Relaxed structures from a DFT study of perovskite SrHfO3 with 1 La for Sr and 1 N for O in 8 formula units; lowest arrangement found, stress-free

They can include metastable forms, forms that only their symmetry keeps from distorting, and reference structures, such as a clean host or a free molecule. Many lattices were held, and may come from another functional. Learned potentials proposed many of the starting structures, and made any amorphous part.

A crystal, started in the perovskite structure (8 Hf, 1 La, 1 N, 23 O and 7 Sr atoms), loosely relaxed in PBEsol with the lattice free:
40
Lattice="8.1793 0.0005 -0.0302 0.0004 8.1219 0.0008 -0.0302 0.0008 8.1403" pbc="T T T"
Sr 3.967 0.036 0.04
O 1.793 1.695 0.011
O 6.391 2.373 -0.008
O 6.406 5.762 -0.019
O 1.76 6.422 -0.003
Sr 8.085 0.026 0.102
O 5.922 0.008 1.627
O 4.091 2.374 1.75
O 1.632 4.062 1.828
O 4.088 5.755 1.766
Hf 2.062 2.025 2.024
Hf 6.125 2.031 2.018
Hf 2.047 6.101 2.024
Hf 6.133 6.104 2.015
O 2.42 0.001 2.293
O 0 1.763 2.345
O -0.003 6.407 2.313
O 6.422 4.069 2.451
Sr 4.173 4.055 3.921
O 5.804 1.717 4.033
La 0.166 4.012 4.014
O 5.853 6.428 4.049
O 2.301 2.412 4.051
O 2.236 5.701 4.066
Sr 8.021 0.029 4.159
Sr 4 0.034 4.253
N -0.016 2.405 5.749
O 1.818 8.109 5.711
O 5.72 4.083 5.838
O -0.021 5.741 5.801
Hf 1.989 2.033 6.101
Hf 6.159 2.05 6.073
Hf 2.036 6.092 6.111
Hf 6.107 6.096 6.084
O 4.066 6.41 6.349
O 6.463 8.114 6.331
O 4.069 1.722 6.352
O 2.273 4.077 6.487
Sr 0.063 4.048 7.976
Sr 4.227 4.039 7.997

A crystal, started in the perovskite structure (8 Hf, 1 La, 1 N, 23 O and 7 Sr atoms), loosely relaxed in PBEsol with the lattice free:
40
Lattice="8.1901 -0.0322 0.0003 -0.0321 8.1398 0.0017 0.0003 0.0017 8.1157" pbc="T T T"
O 1.822 1.627 0.024
O 6.459 2.268 0.024
O 5.915 5.657 0.008
O 2.386 6.357 0.014
O 4.082 2.297 1.723
O 1.735 4.06 1.713
O -0.022 6.377 1.724
O 5.859 8.114 1.703
Hf 2.055 2.02 2.038
Hf 6.116 2.005 2.04
Hf 2.021 6.093 2.033
Hf 6.128 6.076 2.034
O 4.073 5.823 2.344
O 8.18 1.799 2.4
O 6.445 4.043 2.431
O 2.265 8.13 2.41
O 2.257 2.482 4.049
O 5.712 1.779 4.05
La 0.078 3.836 4.119
Sr 4.229 3.958 4.105
O 1.62 5.776 4.07
O 6.344 6.466 4.064
Sr 4.171 7.968 4.073
Sr 0.115 8.055 4.081
N -0.007 1.902 5.703
O 6.388 4.071 5.691
O 2.301 8.126 5.737
O 4.076 5.846 5.79
Hf 2.012 2.009 6.097
Hf 6.163 1.999 6.086
Hf 2.032 6.105 6.105
Hf 6.118 6.091 6.099
O 4.085 2.323 6.399
O 1.799 4.088 6.423
O -0.022 6.368 6.392
O 5.838 8.111 6.436
Sr 8.037 0.067 8.1
Sr 4.011 0.163 8.1
Sr 3.928 4.131 8.094
Sr 8.096 4.138 8.091

A crystal, started in the perovskite structure (Hf8LaSr7NO23), relaxed in PBEsol with the lattice free:
{"group": "Pm", "cell": {"a": 8.136, "b": 8.165, "c": 8.141, "beta": 90.52}, "sites": [["Hf", "2c", 0.2478, 0.25, 0.2506], ["Hf", "2c", 0.2501, 0.2509, 0.7508], ["Hf", "2c", 0.7476, 0.2453, 0.7489], ["Hf", "2c", 0.7503, 0.2519, 0.2486], ["La", "1a", 0.5181, 0, 0.483], ["N", "1a", 0.6982, 0, 0.7093], ["O", "1a", 0.2029, 0, 0.2239], ["O", "1a", 0.2768, 0, 0.7927], ["O", "1a", 0.7703, 0, 0.2981], ["O", "1b", 0.2217, 0.5, 0.7033], ["O", "1b", 0.2938, 0.5, 0.2786], ["O", "1b", 0.7229, 0.5, 0.2034], ["O", "1b", 0.793, 0.5, 0.7726], ["O", "2c", 0.001, 0.2171, 0.7127], ["O", "2c", 0.2131, 0.2873, 0.0009], ["O", "2c", 0.2939, 0.2073, 0.5009], ["O", "2c", 0.4978, 0.2926, 0.7888], ["O", "2c", 0.499, 0.208, 0.2176], ["O", "2c", 0.7071, 0.2872, 0.4972], ["O", "2c", 0.7873, 0.2132, 0.0012], ["O", "2c", 0.9993, 0.2855, 0.2918], ["Sr", "1a", 0.0105, 0, 0.4931], ["Sr", "1a", 0.0108, 0, 0.9784], ["Sr", "1a", 0.5184, 0, 0.9859], ["Sr", "1b", 0.4813, 0.5, 0.0111], ["Sr", "1b", 0.4882, 0.5, 0.5223], ["Sr", "1b", 0.9761, 0.5, 0.5173], ["Sr", "1b", 0.9846, 0.5, 0.0097]]}

A crystal, started in the perovskite structure (Hf8LaSr7NO23), relaxed in r2SCAN+rVV10 with the lattice free:
{"group": "Pm", "cell": {"a": 8.145, "b": 8.177, "c": 8.148, "beta": 90.36}, "sites": [["Hf", "2c", 0.248, 0.2502, 0.2504], ["Hf", "2c", 0.2497, 0.2512, 0.7509], ["Hf", "2c", 0.7478, 0.2455, 0.7492], ["Hf", "2c", 0.7504, 0.2519, 0.2488], ["La", "1a", 0.5166, 0, 0.4863], ["N", "1a", 0.7005, 0, 0.7102], ["O", "1a", 0.2065, 0, 0.224], ["O", "1a", 0.2764, 0, 0.7892], ["O", "1a", 0.7699, 0, 0.2956], ["O", "1b", 0.2218, 0.5, 0.7058], ["O", "1b", 0.2911, 0.5, 0.278], ["O", "1b", 0.724, 0.5, 0.2061], ["O", "1b", 0.7898, 0.5, 0.7734], ["O", "2c", 0.0009, 0.219, 0.7137], ["O", "2c", 0.2139, 0.2853, 0.0008], ["O", "2c", 0.2922, 0.2094, 0.5008], ["O", "2c", 0.4975, 0.2906, 0.787], ["O", "2c", 0.4991, 0.2109, 0.2182], ["O", "2c", 0.7088, 0.2865, 0.4974], ["O", "2c", 0.7862, 0.2151, 0.0013], ["O", "2c", 0.9995, 0.2836, 0.2903], ["Sr", "1a", 0.0098, 0, 0.4938], ["Sr", "1a", 0.0098, 0, 0.9807], ["Sr", "1a", 0.516, 0, 0.9874], ["Sr", "1b", 0.4843, 0.5, 0.01], ["Sr", "1b", 0.489, 0.5, 0.5204], ["Sr", "1b", 0.9773, 0.5, 0.5159], ["Sr", "1b", 0.9856, 0.5, 0.0085]]}

A crystal, started in the perovskite structure (Hf8LaSr7NO23), relaxed in LDA with the lattice free:
{"group": "Pm", "cell": {"a": 8.069, "b": 8.095, "c": 8.075, "beta": 90.55}, "sites": [["Hf", "2c", 0.2476, 0.2502, 0.2505], ["Hf", "2c", 0.25, 0.2511, 0.7508], ["Hf", "2c", 0.7478, 0.2455, 0.749], ["Hf", "2c", 0.7504, 0.2519, 0.2486], ["La", "1a", 0.5178, 0, 0.4818], ["N", "1a", 0.6974, 0, 0.7091], ["O", "1a", 0.201, 0, 0.2237], ["O", "1a", 0.2777, 0, 0.7938], ["O", "1a", 0.7715, 0, 0.2991], ["O", "1b", 0.2212, 0.5, 0.7016], ["O", "1b", 0.296, 0.5, 0.2789], ["O", "1b", 0.722, 0.5, 0.2017], ["O", "1b", 0.7948, 0.5, 0.7733], ["O", "2c", 0.001, 0.2159, 0.7115], ["O", "2c", 0.2118, 0.2885, 0.0009], ["O", "2c", 0.2944, 0.2068, 0.5009], ["O", "2c", 0.4979, 0.2938, 0.7899], ["O", "2c", 0.4989, 0.2066, 0.2166], ["O", "2c", 0.7061, 0.2882, 0.4972], ["O", "2c", 0.7887, 0.2122, 0.0013], ["O", "2c", 0.9993, 0.2874, 0.2929], ["Sr", "1a", 0.0115, 0, 0.9771], ["Sr", "1a", 0.012, 0, 0.4922], ["Sr", "1a", 0.5196, 0, 0.9853], ["Sr", "1b", 0.4799, 0.5, 0.0121], ["Sr", "1b", 0.4875, 0.5, 0.5236], ["Sr", "1b", 0.9751, 0.5, 0.518], ["Sr", "1b", 0.9837, 0.5, 0.0115]]}
